Relaxed structures from a DFT study of an O vacancy in a stack of amorphous HfO2 between Ti3AlC(001) electrodes

They can include metastable forms and reference structures, such as a clean host or a free molecule. Learned potentials proposed many of the starting structures, and made any amorphous part.

A periodic cell (Al24C16Hf63O125Ti56, net moment 1 μB), relaxed in r2SCAN:
284
Lattice="11.7866 0 0 0 11.7866 0 0.6227 -0.4848 26.7096" pbc="T T T"
Al 10.178 2.459 0.012
Al 7.424 11.08 0.009
Al 4.366 2.113 0.072
Al 1.628 10.849 0.067
Al 7.401 5.136 0.232
Al 4.537 7.984 0.175
Ti 0.059 6.656 1.808
Ti 8.939 9.589 1.763
Ti 8.926 0.802 1.924
Ti 0.051 3.698 1.922
Ti 2.973 3.666 1.867
C 10.365 5.182 1.949
Ti 8.972 6.703 1.935
Ti 5.935 0.705 1.952
C 1.528 2.184 1.988
C 4.477 5.12 2.036
Ti 2.966 6.543 2.026
C 7.459 8.103 1.956
Ti 0.09 9.588 1.983
Ti 5.989 9.568 1.999
C 4.47 11.001 1.99
C 10.378 11.06 1.991
Ti 2.979 0.669 2.065
C 7.402 2.208 2.053
Ti 5.91 3.627 2.141
Ti 8.875 3.713 2.113
C 1.542 8.079 2.072
Ti 0.068 0.721 2.208
Ti 5.981 6.604 2.198
Ti 3.061 9.489 2.2
Al 10.392 8.115 4.047
Ti 7.537 8.249 4.046
Ti 7.402 2.061 4.126
Al 4.47 2.161 4.108
Al 10.353 2.23 4.093
Ti 1.583 2.327 4.069
Ti 4.334 5.036 4.117
Al 1.515 5.12 4.095
Al 7.464 5.125 4.093
Ti 10.516 5.23 4.056
Ti 1.44 7.927 4.123
Al 4.499 8.06 4.101
Al 1.527 11.014 4.109
Ti 10.23 10.998 4.082
Ti 4.616 11.072 4.103
Al 7.434 11.052 4.088
Ti 5.967 6.599 5.972
Ti 8.927 6.649 6.045
Ti 3.045 9.518 6.037
Ti 3.003 0.707 6.13
Ti 11.782 0.788 6.062
C 1.529 2.192 6.107
Ti 5.952 3.64 6.147
Ti 8.95 3.629 6.137
C 10.383 5.163 6.127
C 7.418 8.091 6.117
Ti 11.823 9.556 6.117
C 7.415 2.189 6.204
C 4.492 5.118 6.21
Ti 2.983 6.546 6.207
C 1.544 8.087 6.197
Ti 5.984 9.589 6.245
C 4.469 11.01 6.203
C 10.364 11.062 6.16
Ti 5.929 0.714 6.326
Ti 3.073 3.585 6.337
Ti 11.883 3.709 6.301
Ti 8.856 9.61 6.296
Ti 8.86 0.71 6.356
Ti 11.872 6.612 6.382
Al 7.448 5.204 7.944
Al 4.562 7.931 7.986
Al 1.484 11.07 7.953
Al 1.682 5.104 8.107
Al 10.303 8.089 8.055
Al 4.426 2.016 8.211
Ti 1.516 2.07 8.162
Al 10.384 2.231 8.206
Ti 10.167 5.209 8.194
Ti 7.426 7.906 8.205
Ti 1.768 8.453 8.219
Al 7.327 11.092 8.245
Ti 7.407 2.423 8.281
Ti 4.842 5.048 8.305
Ti 4.213 10.915 8.322
Ti 10.406 10.923 8.271
O 4.097 1.137 9.929
O 1.624 5.287 9.93
O 10.562 2.591 10.039
Hf 11.916 6.891 9.951
O 6.73 11.188 9.969
O 1.289 2.251 10.092
O 10.65 5.291 10.093
Hf 3.375 6.571 10.21
O 4.209 10.103 10.169
O 10.213 10.77 10.243
O 7.307 2.423 10.276
O 7.409 8.086 10.254
O 4.729 4.96 10.612
O 1.855 8.051 10.595
Hf 11.267 0.676 10.848
Hf 6.559 6.146 10.799
Hf 9.342 8.948 10.782
Hf 12.025 3.93 10.868
Hf 5.953 1.022 10.997
O 1.369 11.584 10.952
Hf 5.951 9.527 11.086
O 4.989 7.534 11.168
Hf 2.488 9.95 11.178
O 8.259 5.195 11.437
O 10.931 7.904 11.439
Hf 2.694 1.589 11.455
Hf 8.633 3.094 11.732
O 9.565 1.314 11.822
O 0.367 5.827 12.01
O 8.099 10.08 12.03
O 4.539 2.437 12.105
O 2.141 3.596 12.138
O 5.45 11.197 12.2
O 10.521 3.929 12.379
Hf 10.034 6.016 12.473
O 8.727 7.617 12.525
O 7.19 1.158 12.632
O 0.805 1.605 12.593
Hf 4.097 4.335 12.626
O 3.06 6.328 12.567
O 2.993 -0.046 12.745
O 3.711 9.227 12.733
O 11.003 11.379 12.684
O 1.143 9.521 12.841
O 6.199 8.651 12.939
Hf 8.985 -0.161 13.026
O 5.727 5.647 13.032
Hf 1.088 7.489 12.971
O 7.566 3.519 13.357
Hf 4.596 7.52 13.457
Hf 1.036 11.463 13.542
O 11.185 7.033 14.02
Hf 7.898 8.712 13.956
Hf 4.583 10.837 13.986
Hf 1.07 3.081 14.066
O 9.565 9.941 14.251
O 9.143 5.543 14.41
Hf 6.795 1.889 14.522
O 3.003 4.007 14.491
O 8.714 1.022 14.623
O 6.843 10.599 14.564
Hf 7.027 5.019 14.697
O 2.07 7.589 14.746
O 4.86 0.976 14.758
O 11.242 2.324 14.78
O 5.474 3.509 14.821
O 2.069 1.567 15.031
O 6.928 7.194 15.004
O 4.643 8.967 15.152
O 2.716 10.738 15.196
O 0.728 4.934 15.278
O 4.354 6.503 15.331
O 11.99 11.151 15.356
Hf 10.687 5.884 15.697
Hf 3.846 2.545 15.789
O 7.999 3.21 15.825
Hf 2.583 5.685 15.876
Hf 10.603 9.817 15.946
Hf 9.83 1.974 16.034
Hf 2.8 8.905 16.107
O 8.6 8.982 16.333
Hf 7.565 10.844 16.423
O 6.798 0.92 16.484
O 9.57 -0.27 16.55
O 10.301 3.981 16.64
O 11.11 7.838 16.642
Hf 5.763 7.577 16.677
Hf 1.663 0.115 16.823
O 6.642 5.206 16.755
O 3.503 4.342 16.999
O 9.257 6.222 17.191
O 6.144 9.693 17.23
O 2.006 7.101 17.332
O 1.343 9.83 17.274
O 11.521 1.076 17.374
O 2.233 2.104 17.445
Hf 8.494 4.403 17.51
O 4.943 2.398 17.607
O 3.65 -0.142 17.658
O 3.941 8.724 17.833
O 8.98 1.921 18.029
O 4.745 6.417 17.96
Hf 9.107 8.03 18.131
O 10.447 9.775 18.133
O 7.122 7.455 18.252
Hf 6.91 1.496 18.383
Hf 5.084 4.447 18.369
Hf 0.469 8.357 18.4
O 7.876 11.424 18.508
Hf 9.918 0.03 18.604
Hf 0.516 2.496 18.712
O 7.037 3.528 18.738
Hf 4.916 10.364 18.71
O 1.645 0.305 19.132
Hf 3.504 1.509 19.053
O 11.644 4.321 19.13
Hf 3.328 7.128 19.272
O 10.697 7.294 19.42
O 5.426 0.515 19.493
O 10.884 1.555 19.834
O 3.554 5.205 19.778
O 1.475 7.446 19.883
O 2.004 2.782 19.995
O 8.493 8.605 19.981
O 4.804 3.007 20.099
O 6.113 5.373 20.109
O 12.241 9.694 20.059
Hf 10.48 5.377 20.226
O 6.186 9.598 20.166
Hf 6.743 7.408 20.257
O 3.563 9.986 20.262
Hf 7.658 4.085 20.645
O 9.382 -0.365 20.654
O 7.637 1.903 20.745
O 4.697 7.629 20.684
Hf 1.834 10.983 20.922
O 3.435 0.905 21.106
Hf 9.617 1.542 21.332
O 8.182 6.118 21.328
O 9.643 3.69 21.393
Hf 8.008 10.041 21.352
Hf 4.543 4.79 21.534
Hf 11.595 8.314 21.476
Hf 5.365 1.535 21.578
O 0.831 0.74 21.813
O 11.249 6.191 21.907
Hf 4.814 9.469 21.912
Hf 1.917 2.439 21.974
O 6.176 11.309 22.059
O 6.269 3.481 22.224
O 6.888 8.393 22.225
O 9.806 8.858 22.267
O 3.73 3.15 22.493
O 1.342 7.686 22.548
O 0.596 3.83 22.617
O 3.085 5.655 22.622
O 0.629 10.094 22.598
O 3.182 10.555 22.745
O 5.731 6.033 22.822
O 10.511 1.682 23.079
Hf 7.588 6.626 23.231
O 4.024 8.264 23.338
O 8.345 10.697 23.28
Hf 1.131 5.803 23.391
Hf 10.434 3.83 23.539
O 5.091 1.312 23.637
O 8.445 4.667 23.622
Hf 12.081 0.212 23.768
O 2.168 1.522 23.893
Hf 2.046 9.005 23.906
Hf 6.867 -0.08 24.177
Hf 6.871 3.574 24.274
Hf 4.185 6.455 24.275
Hf 9.681 9.276 24.28
Hf 3.644 -0.038 24.583
O 7.682 1.779 24.571
O 4.996 4.446 24.643
O 11.31 5.324 24.581
O 5.293 10.521 24.567
Hf 3.563 2.984 24.703
O 8.441 7.686 24.666
O 11.398 8.287 24.743
O 10.671 10.951 24.675
O 2.236 4.514 24.847
O 2.21 7.076 24.789
O 1.72 10.876 24.897
O 10.345 3.101 25.341
O 11.953 1.03 25.673
Ti 10.923 4.694 26.532
Al 11.231 7.785 26.515
Ti 7.888 7.475 26.573
Ti 5.142 10.273 26.602
Ti 11.124 10.996 26.648
Ti 1.826 1.521 26.655
Ti 7.923 1.817 26.676
Al 2.101 4.605 26.691
Ti 5.378 4.712 26.677
Ti 2.437 7.628 26.705

A periodic cell (Al24C16Hf63O125Ti56, net moment 0.9 μB), relaxed in r2SCAN:
284
Lattice="11.7866 0 0 0 11.7866 0 0.6227 -0.4848 26.7096" pbc="T T T"
Al 10.177 2.456 0.011
Al 7.423 11.082 0.007
Al 4.364 2.117 0.071
Al 1.625 10.852 0.067
Al 7.398 5.137 0.232
Al 4.531 7.985 0.177
Ti 0.056 6.655 1.808
Ti 8.933 9.591 1.764
Ti 8.924 0.804 1.923
Ti 0.046 3.697 1.921
Ti 2.969 3.668 1.866
C 10.361 5.182 1.949
Ti 8.969 6.705 1.934
Ti 5.932 0.705 1.95
C 1.525 2.185 1.988
C 4.473 5.121 2.036
Ti 2.962 6.544 2.026
C 7.455 8.104 1.955
Ti 0.084 9.586 1.98
Ti 5.985 9.569 1.997
C 4.466 11.002 1.989
C 10.375 11.06 1.989
Ti 2.978 0.672 2.062
C 7.398 2.209 2.05
Ti 5.906 3.628 2.14
Ti 8.871 3.714 2.112
C 1.537 8.079 2.071
Ti 0.066 0.72 2.207
Ti 5.978 6.604 2.198
Ti 3.057 9.491 2.198
Al 10.388 8.116 4.046
Ti 7.533 8.25 4.044
Ti 7.397 2.062 4.124
Al 4.466 2.161 4.107
Al 10.349 2.23 4.091
Ti 1.58 2.328 4.069
Ti 4.329 5.036 4.116
Al 1.511 5.12 4.094
Al 7.461 5.125 4.092
Ti 10.513 5.231 4.056
Ti 1.436 7.928 4.121
Al 4.495 8.061 4.099
Al 1.523 11.014 4.107
Ti 10.227 10.998 4.081
Ti 4.613 11.074 4.101
Al 7.43 11.053 4.086
Ti 5.964 6.6 5.97
Ti 8.924 6.65 6.044
Ti 3.041 9.519 6.035
Ti 2.999 0.708 6.129
Ti 11.778 0.788 6.059
C 1.526 2.193 6.106
Ti 5.948 3.64 6.145
Ti 8.947 3.63 6.134
C 10.379 5.164 6.126
C 7.415 8.092 6.115
Ti 11.82 9.556 6.116
C 7.412 2.19 6.201
C 4.489 5.119 6.208
Ti 2.979 6.546 6.206
C 1.541 8.087 6.196
Ti 5.98 9.59 6.243
C 4.466 11.01 6.201
C 10.361 11.062 6.158
Ti 5.926 0.715 6.325
Ti 3.069 3.585 6.337
Ti 11.88 3.71 6.3
Ti 8.853 9.61 6.294
Ti 8.857 0.71 6.353
Ti 11.867 6.613 6.381
Al 7.445 5.204 7.941
Al 4.559 7.933 7.982
Al 1.481 11.071 7.952
Al 1.678 5.104 8.105
Al 10.299 8.091 8.054
Al 4.422 2.016 8.21
Ti 1.512 2.069 8.162
Al 10.379 2.232 8.203
Ti 10.162 5.21 8.193
Ti 7.423 7.907 8.203
Ti 1.766 8.454 8.218
Al 7.325 11.092 8.243
Ti 7.404 2.423 8.278
Ti 4.839 5.05 8.303
Ti 4.21 10.915 8.319
Ti 10.403 10.924 8.268
O 4.095 1.136 9.929
O 1.621 5.287 9.928
Hf 11.912 6.892 9.949
O 10.554 2.591 10.036
O 6.732 11.187 9.97
O 1.278 2.244 10.094
O 10.645 5.294 10.091
Hf 3.371 6.576 10.203
O 4.211 10.106 10.168
O 10.211 10.773 10.24
O 7.305 2.423 10.273
O 7.409 8.086 10.254
O 4.725 4.959 10.603
O 1.852 8.053 10.589
Hf 11.27 0.677 10.846
Hf 6.56 6.148 10.794
Hf 9.343 8.949 10.782
Hf 12.017 3.931 10.864
Hf 5.952 1.022 10.995
O 1.37 11.582 10.951
Hf 5.951 9.527 11.087
O 4.988 7.531 11.165
Hf 2.49 9.949 11.175
O 8.254 5.194 11.439
O 10.934 7.908 11.439
Hf 2.692 1.588 11.454
Hf 8.626 3.088 11.733
O 9.576 1.319 11.83
O 0.362 5.825 12.008
O 8.101 10.079 12.031
O 4.535 2.44 12.102
O 2.133 3.597 12.133
O 5.456 11.199 12.201
O 10.515 3.929 12.375
Hf 10.031 6.013 12.475
O 8.729 7.617 12.525
O 7.198 1.166 12.625
O 0.809 1.6 12.596
Hf 4.086 4.343 12.602
O 3.054 6.332 12.56
O 2.997 -0.046 12.743
O 3.717 9.229 12.727
O 11.006 11.373 12.679
O 1.147 9.518 12.841
O 6.201 8.645 12.936
Hf 8.99 -0.162 13.024
O 5.717 5.642 13.035
Hf 1.084 7.488 12.969
O 7.564 3.52 13.361
Hf 4.594 7.519 13.454
Hf 1.04 11.46 13.54
O 11.186 7.032 14.02
Hf 7.9 8.711 13.955
Hf 4.584 10.837 13.986
Hf 1.075 3.079 14.066
O 9.566 9.942 14.252
O 9.146 5.54 14.413
Hf 6.799 1.889 14.523
O 3.011 4.007 14.486
O 8.714 1.015 14.625
O 6.842 10.596 14.563
Hf 7.024 5.018 14.701
O 2.073 7.587 14.741
O 4.864 0.975 14.754
O 11.24 2.329 14.773
O 5.486 3.503 14.847
O 2.072 1.567 15.031
O 6.932 7.193 15.004
O 4.643 8.966 15.149
O 2.716 10.736 15.193
O 0.732 4.931 15.275
O 4.358 6.505 15.33
O 11.99 11.153 15.353
Hf 10.69 5.881 15.698
Hf 3.853 2.545 15.788
O 8.01 3.204 15.826
Hf 2.588 5.683 15.872
Hf 10.607 9.817 15.947
Hf 9.835 1.971 16.033
Hf 2.8 8.903 16.104
O 8.603 8.981 16.333
Hf 7.569 10.844 16.419
O 6.797 0.918 16.485
O 9.574 -0.272 16.551
O 10.311 3.977 16.646
O 11.11 7.835 16.643
Hf 5.764 7.58 16.675
Hf 1.666 0.117 16.821
O 6.647 5.203 16.76
O 3.504 4.343 16.999
O 9.261 6.218 17.194
O 6.146 9.693 17.227
O 2.008 7.1 17.329
O 1.341 9.828 17.268
O 11.523 1.078 17.372
O 2.23 2.106 17.445
Hf 8.499 4.398 17.512
O 4.943 2.398 17.609
O 3.652 -0.139 17.652
O 3.942 8.725 17.829
O 8.983 1.919 18.03
O 4.749 6.418 17.958
Hf 9.11 8.029 18.129
O 10.45 9.774 18.132
O 7.125 7.455 18.249
Hf 6.913 1.494 18.383
Hf 5.088 4.447 18.367
Hf 0.47 8.355 18.399
O 7.879 11.423 18.508
Hf 9.922 0.029 18.604
Hf 0.511 2.505 18.707
O 7.039 3.525 18.738
Hf 4.917 10.366 18.705
O 1.648 0.299 19.129
Hf 3.503 1.512 19.051
O 11.645 4.33 19.134
Hf 3.331 7.127 19.268
O 10.699 7.297 19.424
O 5.426 0.515 19.492
O 10.889 1.557 19.833
O 3.556 5.205 19.777
O 1.479 7.449 19.883
O 1.999 2.781 19.992
O 8.494 8.606 19.978
O 4.804 3.008 20.099
O 6.116 5.372 20.108
O 12.241 9.695 20.057
Hf 10.475 5.381 20.229
O 6.187 9.599 20.16
Hf 6.746 7.409 20.253
O 3.566 9.988 20.257
Hf 7.66 4.085 20.642
O 9.387 -0.365 20.652
O 7.639 1.901 20.746
O 4.7 7.63 20.68
Hf 1.836 10.984 20.915
O 3.435 0.907 21.104
Hf 9.62 1.543 21.331
O 8.187 6.119 21.324
Hf 8.009 10.043 21.349
O 9.644 3.689 21.393
Hf 4.542 4.79 21.532
Hf 11.597 8.317 21.476
Hf 5.365 1.536 21.576
O 0.833 0.738 21.812
O 11.247 6.193 21.911
Hf 4.82 9.472 21.905
Hf 1.917 2.438 21.971
O 6.174 11.305 22.056
O 6.269 3.48 22.225
O 6.89 8.394 22.221
O 9.805 8.862 22.264
O 3.728 3.151 22.492
O 1.342 7.686 22.548
O 0.597 3.831 22.618
O 3.084 5.656 22.62
O 0.635 10.09 22.595
O 3.19 10.556 22.741
O 5.731 6.033 22.822
O 10.514 1.681 23.078
Hf 7.589 6.625 23.228
O 4.029 8.265 23.337
O 8.346 10.703 23.276
Hf 1.129 5.805 23.392
Hf 10.435 3.828 23.538
O 5.089 1.31 23.634
O 8.446 4.669 23.62
Hf 12.084 0.209 23.766
O 2.167 1.524 23.892
Hf 2.063 9.006 23.893
Hf 6.868 -0.078 24.175
Hf 6.872 3.578 24.273
Hf 4.183 6.452 24.274
Hf 9.677 9.273 24.279
Hf 3.648 -0.033 24.581
O 7.68 1.782 24.568
O 4.996 4.447 24.641
O 11.31 5.319 24.583
O 5.292 10.523 24.57
Hf 3.56 2.987 24.702
O 8.431 7.688 24.664
O 11.375 8.269 24.745
O 10.677 10.942 24.672
O 2.238 4.521 24.846
O 2.212 7.081 24.786
O 1.728 10.874 24.892
O 10.343 3.096 25.34
O 11.952 1.025 25.672
Ti 10.919 4.69 26.532
Al 11.218 7.776 26.516
Ti 7.88 7.474 26.573
Ti 5.143 10.274 26.603
Ti 11.117 10.994 26.646
Ti 1.822 1.523 26.655
Ti 7.922 1.82 26.675
Al 2.097 4.606 26.691
Ti 5.375 4.714 26.677
Ti 2.429 7.63 26.703

A periodic cell (Al24C16Hf63O125Ti56, net moment 2.1 μB), relaxed in HSE06:
284
Lattice="11.7866 0 0 0 11.7866 0 0.6227 -0.4848 26.7096" pbc="T T T"
Ti 7.235 2.311 0.011
Al 10.158 2.453 0.034
Al 1.485 5.108 0.016
Ti 1.837 8.101 0.012
Al 4.328 2.1 0.094
Al 1.62 10.873 0.123
Al 7.427 11.076 0.05
Al 4.556 7.992 0.202
Al 7.406 5.139 0.252
Ti 0.044 6.665 1.807
Ti 8.95 9.572 1.753
Ti 5.919 0.721 1.935
Ti 8.919 0.797 1.946
Ti 0.052 3.709 1.934
Ti 2.967 3.662 1.888
Ti 8.956 6.697 1.939
C 1.522 2.189 2.01
C 4.471 5.117 2.042
C 10.361 5.185 1.955
Ti 2.965 6.552 2.029
C 7.459 8.109 1.974
Ti 0.09 9.602 1.984
Ti 5.986 9.575 2.011
C 4.461 11.004 2.009
C 10.368 11.059 2.007
Ti 2.963 0.67 2.083
C 7.408 2.207 2.096
Ti 5.916 3.629 2.119
Ti 8.881 3.714 2.123
C 1.527 8.08 2.083
Ti 11.822 0.75 2.207
Ti 5.979 6.607 2.212
Ti 3.053 9.487 2.196
Ti 10.516 5.24 4.049
Al 10.381 8.122 4.039
Ti 7.526 8.247 4.043
Ti 7.391 2.061 4.143
Al 4.468 2.166 4.105
Al 10.345 2.231 4.101
Ti 1.572 2.333 4.071
Ti 4.335 5.038 4.107
Al 1.51 5.12 4.085
Al 7.461 5.121 4.092
Ti 1.425 7.921 4.119
Al 4.49 8.066 4.095
Al 1.51 11.025 4.103
Ti 10.22 11.005 4.084
Ti 4.609 11.077 4.099
Al 7.424 11.055 4.093
Ti 5.958 6.601 5.94
Ti 8.919 6.649 6.019
Ti 3.027 9.524 6.011
Ti 2.997 0.718 6.117
Ti 11.771 0.8 6.074
C 1.526 2.202 6.097
Ti 5.939 3.636 6.149
Ti 8.939 3.628 6.14
C 10.375 5.171 6.101
C 7.41 8.103 6.096
Ti 11.811 9.558 6.101
C 10.356 11.065 6.144
C 7.4 2.188 6.202
C 4.482 5.122 6.183
Ti 2.967 6.545 6.178
C 1.534 8.093 6.18
Ti 5.963 9.595 6.244
C 4.448 11.009 6.18
Ti 5.918 0.705 6.328
Ti 3.071 3.587 6.33
Ti 11.872 3.713 6.296
Ti 8.843 9.622 6.297
Ti 8.849 0.715 6.376
Ti 11.866 6.612 6.361
Al 7.439 5.222 7.899
Al 4.554 7.913 7.941
Al 1.468 11.082 7.928
Al 10.285 8.084 8.023
Ti 1.512 2.094 8.139
Al 1.673 5.116 8.075
Al 4.417 2.004 8.193
Al 10.389 2.241 8.181
Ti 10.166 5.217 8.153
Ti 7.402 7.908 8.161
Ti 1.771 8.468 8.184
Al 7.309 11.089 8.225
Ti 7.401 2.43 8.271
Ti 4.827 5.049 8.265
Ti 4.203 10.878 8.304
Ti 10.372 10.935 8.255
O 4.102 1.146 9.925
O 1.617 5.303 9.898
Hf 11.901 6.901 9.92
O 10.589 2.557 10.016
O 10.649 5.285 10.033
O 6.718 11.183 9.956
O 1.321 2.279 10.063
O 4.199 10.094 10.142
Hf 3.366 6.597 10.162
O 7.392 8.092 10.215
O 10.194 10.758 10.226
O 7.3 2.437 10.259
O 4.718 4.972 10.567
O 1.836 8.064 10.563
Hf 6.552 6.156 10.747
Hf 11.244 0.652 10.833
Hf 12.012 3.938 10.833
Hf 9.32 8.939 10.757
O 1.358 -0.192 10.923
Hf 5.949 1.024 10.973
O 4.988 7.524 11.148
Hf 5.933 9.53 11.07
Hf 2.477 9.957 11.157
Hf 2.68 1.59 11.439
O 8.227 5.193 11.419
O 10.912 7.902 11.412
Hf 8.608 3.091 11.734
O 9.555 1.312 11.808
O 0.342 5.838 11.965
O 8.1 10.074 12.022
O 4.502 2.462 12.087
O 2.094 3.61 12.132
O 5.446 11.203 12.179
O 10.487 3.942 12.328
Hf 4.04 4.371 12.541
Hf 10.018 6.02 12.461
O 3.036 6.349 12.533
O 8.713 7.619 12.494
O 7.189 1.177 12.616
O 0.822 1.59 12.599
O 2.978 -0.064 12.724
O 3.713 9.226 12.698
O 10.993 11.382 12.674
O 1.14 9.518 12.814
Hf 1.081 7.486 12.945
O 6.189 8.649 12.915
Hf 8.971 -0.157 13.019
O 5.667 5.627 13.056
O 7.554 3.524 13.363
Hf 4.59 7.526 13.446
Hf 1.027 11.451 13.533
Hf 7.886 8.719 13.928
O 11.185 7.017 13.995
Hf 4.567 10.847 13.966
Hf 1.093 3.071 14.073
O 9.553 9.94 14.251
O 9.141 5.553 14.398
Hf 6.803 1.891 14.529
O 3.034 4.016 14.473
O 6.863 10.599 14.546
O 8.721 1.03 14.618
O 4.87 0.975 14.743
Hf 7.018 5.02 14.692
O 2.065 7.59 14.722
O 11.25 2.34 14.776
O 5.518 3.489 14.913
O 2.09 1.577 15.043
O 6.915 7.206 14.982
O 4.644 8.991 15.122
O 2.721 10.736 15.193
O 0.741 4.934 15.267
O 4.338 6.557 15.354
O 12.001 11.133 15.354
Hf 10.691 5.884 15.685
Hf 3.873 2.556 15.792
O 8.022 3.212 15.831
Hf 2.591 5.682 15.867
Hf 10.595 9.815 15.945
Hf 9.837 1.987 16.032
Hf 2.82 8.888 16.094
O 8.61 8.988 16.353
Hf 7.573 10.848 16.412
O 9.575 -0.269 16.548
O 6.798 0.922 16.484
O 10.301 3.998 16.629
O 11.125 7.848 16.634
O 6.674 5.234 16.746
Hf 5.783 7.577 16.685
Hf 1.683 0.103 16.821
O 3.51 4.341 16.993
O 9.275 6.233 17.183
O 6.154 9.695 17.221
O 2.025 7.105 17.318
O 1.379 9.823 17.277
O 11.531 1.065 17.377
O 2.245 2.085 17.46
Hf 8.497 4.418 17.504
O 4.944 2.398 17.631
O 3.662 -0.153 17.679
O 3.973 8.712 17.823
O 8.989 1.919 18.026
O 4.769 6.405 17.965
Hf 9.119 8.026 18.146
O 10.46 9.775 18.134
O 7.135 7.462 18.27
Hf 6.919 1.502 18.381
Hf 5.083 4.441 18.388
Hf 0.484 8.364 18.399
O 7.876 11.43 18.489
Hf 9.911 0.027 18.6
Hf 0.537 2.451 18.73
O 7.045 3.538 18.738
Hf 4.939 10.358 18.714
O 1.651 0.308 19.149
Hf 3.516 1.496 19.063
O 11.656 4.278 19.136
Hf 3.349 7.123 19.26
O 10.72 7.285 19.419
O 5.442 0.514 19.504
O 10.884 1.523 19.84
O 3.572 5.202 19.788
O 1.5 7.449 19.867
O 2.022 2.771 20.011
O 8.511 8.585 20.01
O 4.814 2.999 20.119
O 6.115 5.364 20.123
O 0.467 9.682 20.075
Hf 10.514 5.356 20.222
O 6.207 9.597 20.185
Hf 6.756 7.399 20.277
O 3.583 9.993 20.264
O 9.354 -0.362 20.66
Hf 7.666 4.092 20.657
O 4.708 7.635 20.678
O 7.65 1.915 20.751
Hf 1.849 10.974 20.937
O 3.446 0.901 21.118
Hf 9.622 1.54 21.336
O 9.655 3.689 21.401
O 8.159 6.105 21.365
Hf 8.03 10.017 21.393
Hf 4.55 4.777 21.549
Hf 11.599 8.304 21.484
Hf 5.372 1.527 21.589
O 0.847 0.727 21.837
O 11.265 6.185 21.899
Hf 4.826 9.469 21.911
Hf 1.93 2.425 21.983
O 6.185 11.294 22.089
O 6.275 3.469 22.24
O 6.888 8.377 22.242
O 9.828 8.869 22.302
O 3.733 3.143 22.516
O 0.609 3.822 22.634
O 1.339 7.673 22.562
O 0.655 10.082 22.609
O 3.098 5.641 22.652
O 3.197 10.544 22.749
O 5.724 6.02 22.828
O 10.521 1.682 23.082
Hf 7.578 6.614 23.27
O 4.031 8.264 23.349
O 8.339 10.674 23.323
Hf 1.14 5.79 23.413
O 5.09 1.294 23.644
Hf 10.442 3.82 23.556
O 8.445 4.649 23.641
Hf 12.099 0.201 23.791
O 2.184 1.518 23.904
Hf 2.063 8.992 23.901
Hf 6.859 -0.095 24.206
Hf 6.872 3.565 24.293
Hf 4.2 6.462 24.281
Hf 9.695 9.271 24.328
Hf 3.653 -0.018 24.616
O 7.659 1.766 24.587
O 11.313 5.317 24.59
O 5.273 10.517 24.611
Hf 3.556 2.998 24.723
O 4.998 4.439 24.663
O 8.444 7.679 24.689
O 10.688 10.953 24.688
O 2.225 7.071 24.794
O 11.4 8.286 24.784
O 2.222 4.502 24.877
O 1.756 10.846 24.91
O 10.362 3.113 25.365
O 11.964 1.031 25.689
Al 11.231 7.772 26.548
Ti 10.942 4.684 26.551
Ti 7.905 7.479 26.599
Ti 5.184 10.305 26.64
Ti 1.805 1.542 26.681
Ti 5.379 4.739 26.695
Ti 11.159 10.992 26.674
